Relaxed crystal structures

CuBr (P4/nmm), relaxed in HSE06+D3:
{"group": "P4/nmm", "origin": 2, "cell": {"a": 3.911, "c": 5.431}, "sites": [["Cu", "2a", 0.75, 0.25, 0], ["Br", "2c", 0.25, 0.25, 0.2823]]}

CuI (P4/nmm), relaxed in HSE06+D3:
{"group": "P4/nmm", "origin": 2, "cell": {"a": 4.074, "c": 5.981}, "sites": [["Cu", "2a", 0.75, 0.25, 0], ["I", "2c", 0.25, 0.25, 0.2789]]}

CuZnSeBr (Pmmn), relaxed in HSE06+D3:
{"group": "Pmmn", "origin": 2, "cell": {"a": 3.86, "b": 3.948, "c": 11.484}, "sites": [["Cu", "2a", 0.25, 0.25, -0.0207], ["Zn", "2a", 0.25, 0.25, 0.264], ["Se", "2b", 0.25, 0.75, 0.8651], ["Br", "2b", 0.25, 0.75, 0.3871]]}

CuI (C2/m), relaxed in HSE06+D3:
{"group": "C2/m", "cell": {"a": 21.565, "b": 4.106, "c": 7.213, "beta": 110.03}, "sites": [["I", "4i", 0.9149, 0, 0.5906], ["I", "4i", 0.744, 0, 0.7233], ["I", "4i", 0.581, 0, 0.8618], ["Cu", "4i", 0.449, 0, 0.8203], ["Cu", "4i", 0.2877, 0, 0.9551], ["Cu", "4i", 0.1267, 0, 0.1091]]}

Cu4CdSeI4 (I-4m2), relaxed in HSE06+D3:
{"group": "I-4m2", "cell": {"a": 4.13, "c": 30.565}, "sites": [["Se", "2a", 0, 0, 0], ["Cu", "4f", 0, 0.5, 0.0451], ["Cu", "4f", 0, 0.5, 0.9548], ["I", "4e", 0, 0, 0.4007], ["I", "4e", 0, 0, 0.1898], ["Cd", "2c", 0, 0.5, 0.25]]}

LaCuOSe (P4/nmm), relaxed in HSE06+D3:
{"group": "P4/nmm", "origin": 2, "cell": {"a": 4.006, "c": 8.579}, "sites": [["La", "2c", 0.25, 0.25, 0.1426], ["Cu", "2b", 0.75, 0.25, 0.5], ["O", "2a", 0.75, 0.25, 0], ["Se", "2c", 0.25, 0.25, 0.6711]]}

YCuOSe (P4/nmm), relaxed in HSE06+D3:
{"group": "P4/nmm", "origin": 2, "cell": {"a": 3.826, "c": 8.531}, "sites": [["Y", "2c", 0.25, 0.25, 0.1298], ["Cu", "2b", 0.75, 0.25, 0.5], ["O", "2a", 0.75, 0.25, 0], ["Se", "2c", 0.25, 0.25, 0.6848]]}
